Relaxed structures: Al0.125Ga0.875As0.8125P0.1875/GaAs0.375P0.625 on GaAs0.625P0.375(001)

Each layer is strained to the substrate's lattice, and an alloy is one quasirandom cell.

Bulk Al0.125Ga0.875As0.8125P0.1875, strained in its (001) plane (2 Al, 13 As, 14 Ga and 3 P atoms), relaxed in r2SCAN+rVV10:
32
Lattice="7.8772 0 0 0 7.8772 0 0 0 11.3011" pbc="T T T"
Ga 0.009 3.948 0.7
Ga 3.929 3.941 0.696
Ga 3.897 7.875 0.745
Al 0.049 7.869 0.755
As 1.975 3.947 2.132
As 5.901 3.947 2.13
P 1.98 7.869 2.135
As 5.905 7.87 2.128
Ga 1.973 1.927 3.5
Al 5.904 1.96 3.542
Ga 2.014 5.95 3.536
Ga 5.862 5.917 3.58
As 0.013 1.952 4.945
As 3.925 1.955 4.948
As 0.014 5.923 4.944
P 3.923 5.923 4.945
Ga 0.01 3.94 6.348
Ga 3.927 3.983 6.308
Ga 3.892 7.833 6.357
Ga 0.045 7.873 6.396
As 1.979 3.946 7.758
As 5.897 3.946 7.755
P 1.977 7.868 7.759
As 5.898 7.871 7.756
Ga 1.977 1.927 9.133
Ga 1.969 5.949 9.141
Ga 5.901 1.962 9.182
Ga 5.908 5.915 9.19
As 0.016 1.952 10.594
As 3.923 1.954 10.596
As 0.017 5.928 10.592
As 3.922 5.924 10.592

Bulk GaAs0.375P0.625, strained in its (001) plane (GaAs0.375P0.625), relaxed in r2SCAN+rVV10:
{"group": "Pm", "cell": {"a": 7.877, "b": 7.877, "c": 10.932, "beta": 90.0}, "sites": [["As", "1a", 0.5016, 0, 0.9354], ["As", "1a", 0.5022, 0, 0.4396], ["As", "1a", 0.9979, 0, 0.4397], ["As", "1b", 0.5021, 0.5, 0.4395], ["As", "2c", 0.2483, 0.252, 0.1852], ["Ga", "1a", 0.2434, 0, 0.8103], ["Ga", "1a", 0.2498, 0, 0.3126], ["Ga", "1a", 0.7504, 0, 0.3056], ["Ga", "1a", 0.7561, 0, 0.8084], ["Ga", "1b", 0.2436, 0.5, 0.3171], ["Ga", "1b", 0.2497, 0.5, 0.8144], ["Ga", "1b", 0.7503, 0.5, 0.8126], ["Ga", "1b", 0.7565, 0.5, 0.31], ["Ga", "2c", 0.5007, 0.2503, 0.5702], ["Ga", "2c", 0.5059, 0.2565, 0.0613], ["Ga", "2c", 0.9944, 0.2503, 0.057], ["Ga", "2c", 0.999, 0.2563, 0.566], ["P", "1a", 0.9979, 0, 0.9354], ["P", "1b", 0.5019, 0.5, 0.9352], ["P", "1b", 0.9979, 0.5, 0.4398], ["P", "1b", 0.9982, 0.5, 0.9353], ["P", "2c", 0.248, 0.2518, 0.6898], ["P", "2c", 0.7517, 0.2518, 0.6897], ["P", "2c", 0.7521, 0.252, 0.1852]]}

A superlattice of the two layers (4 Al, 30 As, 44 Ga and 18 P atoms), relaxed in r2SCAN:
96
Lattice="7.8772 0 0 0 7.8772 0 0 0 33.3512" pbc="T T T"
Ga 3.955 3.945 0.739
Ga 7.862 3.991 0.722
Al 0.036 7.825 0.759
Ga 3.908 7.872 0.772
As 1.97 3.954 2.135
P 1.973 7.859 2.136
As 5.908 3.955 2.181
As 5.911 7.863 2.156
Ga 1.964 1.926 3.497
Ga 2.015 5.949 3.548
Al 5.912 1.956 3.562
Ga 5.86 5.924 3.614
As 3.92 1.955 4.948
As 0.018 1.95 4.96
As 0.019 5.923 4.961
P 3.917 5.926 4.964
Ga 3.925 3.981 6.315
Ga 0.014 3.939 6.359
Ga 3.891 7.839 6.366
Ga 0.049 7.874 6.407
As 1.981 3.944 7.767
As 5.898 3.945 7.762
P 1.979 7.87 7.765
As 5.9 7.872 7.762
Ga 1.978 1.924 9.135
Ga 1.971 5.951 9.143
Ga 5.901 1.962 9.188
Ga 5.909 5.916 9.196
As 0.021 1.949 10.594
As 3.92 1.952 10.593
As 0.022 5.93 10.593
As 3.919 5.925 10.591
Ga 0.019 3.947 11.992
Ga 3.919 3.94 11.985
Ga 3.892 7.875 12.042
Al 0.055 7.871 12.056
As 1.977 3.942 13.44
As 5.9 3.943 13.392
P 1.982 7.869 13.445
As 5.904 7.871 13.412
Ga 1.982 1.925 14.818
Al 5.897 1.971 14.809
Ga 2.019 5.947 14.842
Ga 5.861 5.905 14.836
As 3.951 1.965 16.25
As 7.865 1.962 16.222
P 3.951 5.914 16.223
As 7.868 5.913 16.216
Ga 7.841 3.941 17.634
Ga 3.975 3.996 17.616
Ga 3.986 7.821 17.628
Ga 7.829 7.873 17.647
As 1.97 3.958 19.01
P 5.906 3.956 18.996
As 1.97 7.858 19.009
P 5.905 7.86 19.014
Ga 5.897 1.972 20.321
Ga 1.978 1.969 20.396
Ga 1.923 5.908 20.45
Ga 5.944 5.904 20.372
As 3.954 1.97 21.794
As 7.859 1.97 21.772
As 3.951 5.907 21.794
P 7.856 5.907 21.778
Ga 3.944 3.941 23.215
Ga 7.867 3.987 23.157
Ga 7.867 7.829 23.156
Ga 3.945 7.875 23.214
P 1.951 3.952 24.513
P 5.923 3.952 24.513
P 1.951 7.864 24.513
P 5.924 7.864 24.513
Ga 1.917 1.97 25.828
Ga 5.958 1.97 25.811
Ga 1.965 5.907 25.872
Ga 5.912 5.908 25.853
As 3.951 1.971 27.194
P 7.862 1.971 27.193
P 3.954 5.907 27.19
P 7.863 5.907 27.193
Ga 7.832 3.941 28.522
Ga 7.836 7.876 28.515
Ga 3.989 3.991 28.568
Ga 3.985 7.827 28.564
As 1.956 3.955 29.914
P 5.927 3.954 29.929
As 1.954 7.863 29.916
P 5.928 7.864 29.912
Ga 5.917 1.962 31.237
Ga 1.963 1.973 31.305
Ga 5.965 5.918 31.282
Ga 1.911 5.906 31.351
As 3.954 1.962 32.687
As 7.863 1.96 32.713
As 3.951 5.917 32.68
P 7.864 5.918 32.707
